Relaxed structures from a DFT study of H at the coincidence interface of Cu(111) with O-terminated α-quartz SiO2(0001)

They can include metastable forms and reference structures, such as a clean host or a free molecule. Learned potentials proposed many of the starting structures, and made any amorphous part.

A slab (Cu87O36Si15), relaxed in r2SCAN with the first 21 atoms held:
138
Lattice="7.585 4.3792 0 -7.585 4.3792 0 0 0 38.24" pbc="T T F"
Si -5.202 5.273 15.037
Si -0.145 5.273 15.037
Si 4.911 5.273 15.037
O -5.682 3.957 15.834
O -0.626 3.957 15.834
O 4.431 3.957 15.834
O -2.486 2.061 16.173
O 2.571 2.061 16.173
O 0.042 6.44 16.173
Cu -2.304 3.803 17.198
Cu 2.752 3.803 17.198
Cu 0.224 8.182 17.198
Cu -1.096 1.52 17.548
Cu -3.625 5.899 17.548
Cu 1.432 5.899 17.548
Cu 1.357 1.556 17.64
Cu -4.838 3.718 17.564
Cu 0.218 3.717 17.564
Cu 5.275 3.717 17.564
Cu -1.172 5.935 17.64
Cu 3.885 5.936 17.64
O -0.528 1.848 6.504
O -3.057 6.227 6.503
O 2 6.227 6.503
O -0.758 3.026 7.582
O 4.298 3.025 7.581
O 1.77 7.405 7.581
Si -0.221 1.569 8.068
Si -2.749 5.947 8.067
Si 2.307 5.948 8.067
O 1.271 1.401 8.599
O -1.257 5.78 8.598
O 3.799 5.78 8.598
O -3.754 5.07 8.973
O 1.302 5.07 8.973
O 6.359 5.07 8.973
Si -5.202 5.305 9.664
Si -0.146 5.305 9.663
Si 4.911 5.305 9.663
O -5.661 3.917 10.356
O -0.604 3.917 10.356
O 4.452 3.917 10.356
O -2.516 2.098 10.774
O 2.54 2.097 10.774
O 0.012 6.477 10.773
Si -1.569 3.215 11.454
Si 3.488 3.215 11.454
Si 0.959 7.594 11.454
O -2.507 4.339 12.132
O 2.549 4.339 12.132
O 0.021 8.718 12.132
O -0.624 2.504 12.557
O -3.152 6.883 12.557
O 1.904 6.883 12.557
Si -0.14 1.124 13.243
Si -2.668 5.504 13.243
Si 2.389 5.504 13.243
O 1.289 1.38 13.95
O -1.239 5.76 13.95
O 3.817 5.76 13.95
O -3.767 5.027 14.327
O 1.29 5.026 14.327
O 6.346 5.026 14.327
Cu 0.138 0.81 19.53
Cu -1.116 3.028 19.55
Cu 3.94 3.027 19.549
Cu -2.39 5.19 19.531
Cu 2.667 5.19 19.531
Cu -3.617 3.046 19.562
Cu 1.438 3.046 19.562
Cu -4.898 5.201 19.614
Cu 0.16 5.201 19.616
Cu 5.216 5.199 19.613
Cu -1.089 7.426 19.561
Cu 1.412 7.408 19.551
Cu -2.372 2.298 21.623
Cu 0.156 2.291 21.619
Cu 2.683 2.3 21.627
Cu -6.177 4.486 21.629
Cu -3.63 4.487 21.646
Cu -1.119 4.484 21.626
Cu 3.937 4.482 21.631
Cu 6.482 4.486 21.649
Cu -2.373 6.674 21.618
Cu 0.156 6.679 21.626
Cu 2.684 6.672 21.616
Cu 1.428 4.485 21.651
Cu -1.108 1.569 23.698
Cu 1.423 1.568 23.7
Cu -4.9 3.759 23.685
Cu -2.365 3.755 23.695
Cu 0.157 3.756 23.689
Cu 2.689 3.752 23.71
Cu 5.212 3.756 23.697
Cu -1.103 5.948 23.691
Cu 3.954 5.946 23.69
Cu -3.636 5.952 23.694
Cu 1.425 5.953 23.694
Cu 0.16 8.135 23.704
Cu -3.631 3.029 25.744
Cu -2.368 5.22 25.745
Cu 0.157 0.839 25.765
Cu -1.103 3.026 25.76
Cu 1.423 3.027 25.769
Cu 3.953 3.026 25.777
Cu -4.896 5.22 25.765
Cu 0.167 5.219 25.753
Cu 2.692 5.219 25.757
Cu 5.216 5.215 25.771
Cu -1.104 7.408 25.764
Cu 1.427 7.412 25.76
Cu -2.367 2.3 27.82
Cu 0.167 2.302 27.83
Cu 2.697 2.303 27.848
Cu -6.156 4.494 27.822
Cu -3.621 4.49 27.812
Cu -1.093 4.495 27.794
Cu 1.434 4.493 27.824
Cu 3.953 4.492 27.833
Cu 6.489 4.487 27.835
Cu -2.363 6.673 27.825
Cu 0.171 6.68 27.821
Cu 2.696 6.682 27.81
Cu -2.335 3.732 29.828
Cu -4.926 3.777 29.846
Cu -1.083 1.563 29.879
Cu 1.438 1.577 29.889
Cu 0.19 3.743 29.872
Cu 2.7 3.773 29.903
Cu 5.224 3.77 29.866
Cu 1.39 5.924 29.891
Cu 3.967 5.933 29.886
Cu -3.622 5.974 29.907
Cu -1.102 5.984 29.863
Cu 0.164 8.144 29.886
Cu -1.143 4.527 31.726
Cu 2.671 6.725 31.739
Cu -3.566 4.357 31.753

A slab (Cu86HO36Si15), relaxed in r2SCAN with the first 21 atoms held:
138
Lattice="7.585 4.3792 0 -7.585 4.3792 0 0 0 38.24" pbc="T T F"
Si -5.202 5.273 15.037
Si -0.145 5.273 15.037
Si 4.911 5.273 15.037
O -5.682 3.957 15.834
O -0.626 3.957 15.834
O 4.431 3.957 15.834
O -2.486 2.061 16.173
O 2.571 2.061 16.173
O 0.042 6.44 16.173
Cu -2.304 3.803 17.198
Cu 2.752 3.803 17.198
Cu 0.224 8.182 17.198
Cu -1.096 1.52 17.548
Cu -3.625 5.899 17.548
Cu 1.432 5.899 17.548
Cu 1.357 1.556 17.64
Cu -4.838 3.718 17.564
Cu 0.218 3.717 17.564
Cu 5.275 3.717 17.564
Cu -1.172 5.935 17.64
Cu 3.885 5.936 17.64
O -0.529 1.842 6.512
O -3.055 6.219 6.511
O 2 6.219 6.511
O -0.757 3.021 7.588
O 4.301 3.019 7.587
O 1.772 7.398 7.587
Si -0.219 1.565 8.075
Si -2.746 5.942 8.075
Si 2.31 5.942 8.075
O 1.275 1.398 8.604
O -1.254 5.776 8.606
O 3.803 5.776 8.604
O -3.75 5.066 8.983
O 1.307 5.066 8.984
O 6.364 5.066 8.983
Si -5.2 5.302 9.67
Si -0.143 5.301 9.671
Si 4.914 5.301 9.67
O -5.66 3.913 10.36
O -0.602 3.912 10.362
O 4.454 3.913 10.361
O -2.517 2.094 10.78
O 2.54 2.094 10.78
O 0.012 6.472 10.781
Si -1.57 3.213 11.458
Si 3.487 3.214 11.458
Si 0.958 7.593 11.458
O -2.508 4.34 12.132
O 2.548 4.34 12.132
O 0.019 8.719 12.132
O -0.626 2.504 12.563
O -3.153 6.884 12.562
O 1.904 6.885 12.562
Si -0.14 1.124 13.245
Si -2.668 5.504 13.244
Si 2.389 5.504 13.244
O 1.29 1.38 13.949
O -1.238 5.759 13.949
O 3.819 5.759 13.948
O -3.767 5.025 14.328
O 1.29 5.025 14.328
O 6.347 5.024 14.329
Cu 0.138 0.809 19.53
Cu 3.941 3.025 19.55
Cu -2.389 5.188 19.531
Cu 2.667 5.188 19.531
Cu 1.413 7.405 19.55
Cu -3.616 3.044 19.562
Cu -1.115 3.026 19.552
Cu 1.439 3.043 19.562
Cu -4.897 5.199 19.614
Cu 0.161 5.198 19.616
Cu 5.216 5.198 19.613
Cu -1.089 7.424 19.561
Cu -2.372 2.295 21.627
Cu 0.157 2.289 21.621
Cu 2.684 2.296 21.628
Cu -6.177 4.482 21.626
Cu -3.629 4.483 21.646
Cu -1.119 4.481 21.629
Cu 1.429 4.48 21.649
Cu 3.938 4.479 21.63
Cu 6.482 4.483 21.649
Cu -2.371 6.67 21.619
Cu 0.156 6.675 21.626
Cu 2.685 6.668 21.616
Cu -1.107 1.567 23.697
Cu 1.427 1.562 23.695
Cu 2.692 3.747 23.709
Cu -4.9 3.752 23.684
Cu -2.365 3.752 23.7
Cu 0.158 3.752 23.693
Cu 5.215 3.753 23.697
Cu -3.631 5.946 23.692
Cu -1.102 5.943 23.698
Cu 1.425 5.944 23.69
Cu 3.952 5.941 23.695
Cu 0.16 8.131 23.7
Cu 1.424 7.398 25.75
Cu 0.159 0.837 25.757
Cu -3.63 3.024 25.752
Cu -1.104 3.021 25.763
Cu 1.425 3.021 25.766
Cu 3.96 3.018 25.773
Cu -4.889 5.212 25.756
Cu -2.367 5.216 25.758
Cu 0.168 5.213 25.764
Cu 2.687 5.207 25.76
Cu 5.216 5.215 25.769
Cu -1.101 7.403 25.769
Cu -2.357 2.304 27.843
Cu 0.162 2.302 27.833
Cu 2.695 2.293 27.826
Cu -6.154 4.48 27.79
Cu -3.609 4.483 27.828
Cu -1.098 4.482 27.798
Cu 1.425 4.48 27.847
Cu 3.957 4.481 27.814
Cu 6.488 4.487 27.824
Cu -2.352 6.664 27.844
Cu 0.169 6.666 27.841
Cu 2.694 6.672 27.796
Cu -4.86 3.775 29.811
Cu -1.082 1.529 29.894
Cu 1.419 1.6 29.86
Cu -2.356 3.741 29.949
Cu 5.217 3.737 29.862
Cu 0.153 3.753 29.913
Cu 2.695 3.77 29.89
Cu -1.112 5.922 29.916
Cu 1.441 5.942 29.888
Cu 3.996 5.913 29.857
Cu -3.653 5.964 29.882
Cu 0.138 8.114 29.866
H -1.09 4.472 30.859
Cu -6.109 4.444 31.701
Cu 2.758 6.764 31.717

A slab (Cu86HO36Si15), relaxed in r2SCAN with the first 21 atoms held:
138
Lattice="7.585 4.3792 0 -7.585 4.3792 0 0 0 38.24" pbc="T T F"
Si -5.202 5.273 15.037
Si -0.145 5.273 15.037
Si 4.911 5.273 15.037
O -5.682 3.957 15.834
O -0.626 3.957 15.834
O 4.431 3.957 15.834
O -2.486 2.061 16.173
O 2.571 2.061 16.173
O 0.042 6.44 16.173
Cu -2.304 3.803 17.198
Cu 2.752 3.803 17.198
Cu 0.224 8.182 17.198
Cu -1.096 1.52 17.548
Cu -3.625 5.899 17.548
Cu 1.432 5.899 17.548
Cu 1.357 1.556 17.64
Cu -4.838 3.718 17.564
Cu 0.218 3.717 17.564
Cu 5.275 3.717 17.564
Cu -1.172 5.935 17.64
Cu 3.885 5.936 17.64
O -0.529 1.843 6.506
O -3.055 6.226 6.508
O 2 6.223 6.507
O -0.757 3.023 7.582
O 4.302 3.025 7.586
O 1.77 7.401 7.583
Si -0.219 1.567 8.071
Si -2.747 5.946 8.072
Si 2.309 5.946 8.071
O 1.273 1.401 8.601
O -1.255 5.777 8.602
O 3.802 5.781 8.601
O -3.752 5.069 8.978
O 1.305 5.069 8.979
O 6.361 5.071 8.979
Si -5.201 5.305 9.667
Si -0.144 5.303 9.668
Si 4.912 5.305 9.667
O -5.661 3.916 10.358
O -0.602 3.914 10.359
O 4.453 3.916 10.358
O -2.517 2.097 10.777
O 2.541 2.097 10.777
O 0.012 6.475 10.777
Si -1.569 3.215 11.457
Si 3.487 3.216 11.456
Si 0.959 7.594 11.456
O -2.507 4.342 12.13
O 2.548 4.341 12.131
O 0.02 8.72 12.131
O -0.625 2.505 12.561
O -3.153 6.885 12.56
O 1.904 6.885 12.559
Si -0.14 1.125 13.244
Si -2.668 5.505 13.243
Si 2.389 5.505 13.243
O 1.289 1.38 13.949
O -1.238 5.76 13.949
O 3.818 5.76 13.949
O -3.767 5.026 14.327
O 1.29 5.026 14.328
O 6.346 5.025 14.328
Cu 0.138 0.807 19.53
Cu 3.94 3.024 19.549
Cu -2.39 5.186 19.53
Cu 2.667 5.185 19.529
Cu -3.619 3.043 19.561
Cu -1.116 3.024 19.551
Cu 1.438 3.042 19.562
Cu -4.898 5.198 19.617
Cu 0.159 5.197 19.615
Cu 5.216 5.196 19.615
Cu -1.089 7.422 19.563
Cu 1.412 7.403 19.552
Cu -2.374 2.294 21.624
Cu 0.155 2.286 21.619
Cu 2.685 2.295 21.627
Cu -6.178 4.478 21.629
Cu -3.628 4.48 21.649
Cu -1.119 4.478 21.63
Cu 1.428 4.477 21.648
Cu 3.938 4.476 21.633
Cu -2.371 6.667 21.619
Cu 0.156 6.672 21.628
Cu 2.685 6.663 21.616
Cu 6.483 4.48 21.651
Cu -1.11 1.566 23.695
Cu 1.425 1.559 23.691
Cu -4.899 3.746 23.682
Cu -2.365 3.746 23.706
Cu 0.156 3.748 23.691
Cu 2.689 3.743 23.712
Cu 5.214 3.749 23.698
Cu -3.631 5.944 23.692
Cu -1.102 5.939 23.698
Cu 1.423 5.937 23.694
Cu 3.953 5.937 23.695
Cu 0.16 8.124 23.706
Cu 0.154 0.835 25.746
Cu -4.887 5.205 25.748
Cu -3.63 3.018 25.757
Cu -1.102 3.019 25.774
Cu 1.42 3.014 25.764
Cu 3.958 3.015 25.773
Cu -2.366 5.209 25.761
Cu 0.16 5.203 25.77
Cu 2.69 5.206 25.762
Cu 5.217 5.216 25.775
Cu -1.105 7.397 25.77
Cu 1.428 7.391 25.751
Cu 0.166 2.285 27.833
Cu 2.697 2.279 27.819
Cu -6.161 4.482 27.775
Cu -3.617 4.473 27.837
Cu -1.105 4.477 27.837
Cu 1.434 4.474 27.824
Cu 3.963 4.482 27.825
Cu 6.489 4.482 27.821
Cu -2.362 6.66 27.838
Cu 0.169 6.667 27.824
Cu 2.698 6.667 27.812
Cu -2.358 2.306 27.856
Cu -4.947 3.713 29.806
Cu -1.072 1.531 29.894
Cu 1.437 1.584 29.864
Cu -2.29 3.73 29.945
Cu 0.196 3.747 29.862
Cu 2.704 3.761 29.865
Cu 5.216 3.754 29.867
Cu -1.098 5.945 29.877
Cu 1.422 5.927 29.872
Cu 3.957 5.934 29.874
Cu -3.636 5.964 29.89
Cu 0.131 8.109 29.867
H -2.17 3.934 31.579
Cu -3.731 4.34 31.734
Cu -6.125 4.514 31.729

A slab (Cu86HO36Si15), relaxed in r2SCAN with the first 21 atoms held:
138
Lattice="7.585 4.3792 0 -7.585 4.3792 0 0 0 38.24" pbc="T T F"
Si -5.202 5.273 15.037
Si -0.145 5.273 15.037
Si 4.911 5.273 15.037
O -5.682 3.957 15.834
O -0.626 3.957 15.834
O 4.431 3.957 15.834
O -2.486 2.061 16.173
O 2.571 2.061 16.173
O 0.042 6.44 16.173
Cu -2.304 3.803 17.198
Cu 2.752 3.803 17.198
Cu 0.224 8.182 17.198
Cu -1.096 1.52 17.548
Cu -3.625 5.899 17.548
Cu 1.432 5.899 17.548
Cu 1.357 1.556 17.64
Cu -4.838 3.718 17.564
Cu 0.218 3.717 17.564
Cu 5.275 3.717 17.564
Cu -1.172 5.935 17.64
Cu 3.885 5.936 17.64
O -0.53 1.847 6.506
O -3.057 6.225 6.505
O 1.999 6.225 6.506
O -0.757 3.024 7.585
O 4.297 3.025 7.581
O 1.77 7.403 7.583
Si -0.22 1.567 8.07
Si -2.749 5.948 8.07
Si 2.308 5.946 8.069
O 1.272 1.397 8.599
O -1.256 5.783 8.601
O 3.8 5.778 8.6
O -3.752 5.071 8.977
O 1.303 5.069 8.976
O 6.36 5.069 8.977
Si -5.202 5.304 9.666
Si -0.146 5.305 9.666
Si 4.911 5.304 9.666
O -5.659 3.915 10.358
O -0.606 3.916 10.356
O 4.452 3.915 10.358
O -2.517 2.097 10.776
O 2.538 2.098 10.775
O 0.013 6.475 10.777
Si -1.57 3.215 11.455
Si 3.487 3.215 11.455
Si 0.959 7.594 11.456
O -2.508 4.339 12.132
O 2.548 4.34 12.132
O 0.02 8.719 12.131
O -0.624 2.504 12.558
O -3.154 6.883 12.559
O 1.904 6.884 12.56
Si -0.14 1.125 13.243
Si -2.668 5.504 13.244
Si 2.389 5.504 13.244
O 1.289 1.38 13.949
O -1.238 5.759 13.949
O 3.818 5.76 13.949
O -3.766 5.026 14.328
O 1.29 5.026 14.329
O 6.346 5.026 14.327
Cu 0.14 0.809 19.53
Cu -1.114 3.027 19.549
Cu -2.388 5.188 19.531
Cu 2.669 5.187 19.529
Cu -3.615 3.045 19.562
Cu 1.441 3.045 19.56
Cu 3.944 3.024 19.552
Cu -4.896 5.2 19.617
Cu 0.163 5.199 19.616
Cu 5.217 5.198 19.613
Cu -1.087 7.423 19.562
Cu 1.414 7.405 19.553
Cu -2.368 2.296 21.625
Cu 0.16 2.292 21.617
Cu 2.688 2.299 21.63
Cu -6.174 4.483 21.629
Cu -3.626 4.484 21.648
Cu -1.114 4.482 21.628
Cu 3.941 4.481 21.629
Cu 6.486 4.484 21.648
Cu -2.367 6.669 21.62
Cu 0.158 6.676 21.629
Cu 2.688 6.669 21.617
Cu 1.434 4.482 21.651
Cu -1.098 1.568 23.695
Cu 1.429 1.568 23.695
Cu -4.896 3.756 23.686
Cu -2.359 3.753 23.699
Cu 0.166 3.758 23.691
Cu 2.698 3.753 23.712
Cu 5.219 3.75 23.691
Cu -3.627 5.948 23.696
Cu -1.097 5.942 23.701
Cu 1.43 5.949 23.697
Cu 3.96 5.943 23.689
Cu 0.166 8.132 23.705
Cu -3.627 3.026 25.745
Cu 0.167 0.839 25.764
Cu -1.089 3.027 25.757
Cu 1.436 3.028 25.767
Cu 3.963 3.021 25.775
Cu -4.889 5.219 25.758
Cu -2.361 5.212 25.763
Cu 0.174 5.217 25.773
Cu 2.7 5.22 25.763
Cu 5.227 5.21 25.753
Cu -1.096 7.401 25.768
Cu 1.43 7.404 25.763
Cu -2.35 2.297 27.793
Cu 0.185 2.299 27.826
Cu -6.14 4.486 27.811
Cu -3.632 4.482 27.826
Cu -1.087 4.489 27.811
Cu 1.451 4.493 27.828
Cu 3.97 4.484 27.81
Cu 6.502 4.481 27.825
Cu -2.35 6.664 27.826
Cu 2.702 6.695 27.829
Cu 2.704 2.296 27.852
Cu 0.179 6.678 27.855
Cu -1.088 1.57 29.847
Cu -2.312 3.737 29.832
Cu 4.007 5.92 29.827
Cu 1.43 1.593 29.913
Cu 5.239 3.75 29.854
Cu -4.924 3.788 29.94
Cu 0.186 3.759 29.854
Cu 2.714 3.77 29.897
Cu -1.093 5.934 29.899
Cu 1.439 5.921 29.906
Cu -3.593 5.971 29.896
Cu 0.154 8.135 29.913
H -6.256 4.559 30.832
Cu -3.47 4.384 31.75
Cu 2.906 6.631 31.75

A slab (Cu87HO36Si15), relaxed in r2SCAN with the first 21 atoms held:
139
Lattice="7.585 4.3792 0 -7.585 4.3792 0 0 0 38.24" pbc="T T F"
Si -5.202 5.273 15.037
Si -0.145 5.273 15.037
Si 4.911 5.273 15.037
O -5.682 3.957 15.834
O -0.626 3.957 15.834
O 4.431 3.957 15.834
O -2.486 2.061 16.173
O 2.571 2.061 16.173
O 0.042 6.44 16.173
Cu -2.304 3.803 17.198
Cu 2.752 3.803 17.198
Cu 0.224 8.182 17.198
Cu -1.096 1.52 17.548
Cu -3.625 5.899 17.548
Cu 1.432 5.899 17.548
Cu 1.357 1.556 17.64
Cu -4.838 3.718 17.564
Cu 0.218 3.717 17.564
Cu 5.275 3.717 17.564
Cu -1.172 5.935 17.64
Cu 3.885 5.936 17.64
O -0.528 1.846 6.509
O -3.055 6.225 6.509
O 2.001 6.223 6.509
O -0.759 3.025 7.584
O 4.303 3.023 7.588
O 1.771 7.402 7.585
Si -0.22 1.57 8.073
Si -2.747 5.944 8.073
Si 2.309 5.946 8.073
O 1.273 1.404 8.603
O -1.255 5.774 8.604
O 3.802 5.781 8.603
O -3.753 5.068 8.98
O 1.306 5.069 8.981
O 6.362 5.071 8.98
Si -5.202 5.305 9.668
Si -0.143 5.302 9.669
Si 4.913 5.305 9.668
O -5.662 3.916 10.358
O -0.601 3.913 10.361
O 4.454 3.915 10.358
O -2.517 2.097 10.779
O 2.541 2.096 10.779
O 0.011 6.475 10.778
Si -1.569 3.215 11.458
Si 3.488 3.216 11.456
Si 0.958 7.595 11.456
O -2.508 4.342 12.13
O 2.548 4.342 12.13
O 0.019 8.72 12.131
O -0.626 2.505 12.562
O -3.152 6.886 12.56
O 1.904 6.885 12.559
Si -0.14 1.125 13.244
Si -2.668 5.505 13.244
Si 2.389 5.505 13.243
O 1.29 1.38 13.949
O -1.238 5.76 13.949
O 3.818 5.76 13.949
O -3.767 5.026 14.327
O 1.29 5.027 14.327
O 6.346 5.025 14.328
Cu 0.138 0.808 19.529
Cu -2.391 5.188 19.53
Cu 2.666 5.188 19.529
Cu -3.619 3.044 19.563
Cu -1.118 3.027 19.55
Cu 1.436 3.044 19.563
Cu 3.94 3.025 19.551
Cu -4.899 5.2 19.615
Cu 0.159 5.199 19.616
Cu 5.213 5.199 19.615
Cu -1.09 7.425 19.563
Cu 1.41 7.405 19.55
Cu -2.375 2.298 21.629
Cu 0.151 2.291 21.619
Cu 2.681 2.299 21.629
Cu -6.179 4.483 21.628
Cu -3.633 4.484 21.648
Cu -1.121 4.484 21.63
Cu 1.426 4.482 21.65
Cu 3.933 4.481 21.631
Cu 6.48 4.487 21.649
Cu -2.373 6.67 21.618
Cu 0.153 6.677 21.628
Cu 2.681 6.67 21.617
Cu -1.112 1.571 23.703
Cu 1.417 1.567 23.692
Cu -4.903 3.755 23.69
Cu -2.369 3.756 23.702
Cu 0.153 3.755 23.689
Cu 2.686 3.75 23.711
Cu 5.21 3.755 23.689
Cu -3.634 5.949 23.695
Cu -1.105 5.947 23.699
Cu 1.421 5.947 23.695
Cu 3.947 5.943 23.692
Cu 0.156 8.135 23.702
Cu 0.15 0.844 25.762
Cu -3.632 3.024 25.751
Cu -1.107 3.032 25.77
Cu 1.416 3.025 25.765
Cu 3.954 3.025 25.77
Cu -4.9 5.223 25.751
Cu -2.363 5.223 25.762
Cu 0.161 5.215 25.768
Cu 2.686 5.209 25.762
Cu 5.209 5.215 25.767
Cu -1.107 7.411 25.766
Cu 1.417 7.404 25.756
Cu -2.364 2.298 27.843
Cu 0.156 2.304 27.832
Cu 2.689 2.306 27.841
Cu -6.167 4.495 27.793
Cu -3.624 4.494 27.793
Cu -1.098 4.495 27.832
Cu 1.427 4.483 27.832
Cu 3.953 4.484 27.834
Cu 6.478 4.494 27.832
Cu -2.359 6.682 27.831
Cu 0.158 6.678 27.843
Cu 2.69 6.671 27.795
Cu -4.898 3.762 29.769
Cu -1.091 1.564 29.913
Cu 1.412 1.597 29.89
Cu -2.341 3.758 29.892
Cu 0.16 3.761 29.877
Cu 2.689 3.776 29.915
Cu 5.217 3.76 29.877
Cu -1.117 5.942 29.916
Cu 1.411 5.929 29.891
Cu 3.967 5.927 29.893
Cu -3.62 5.977 29.885
Cu 0.135 8.138 29.893
Cu -6.102 4.468 31.777
Cu -3.687 4.471 31.774
Cu 2.69 6.755 31.776
H -4.889 3.772 32.835
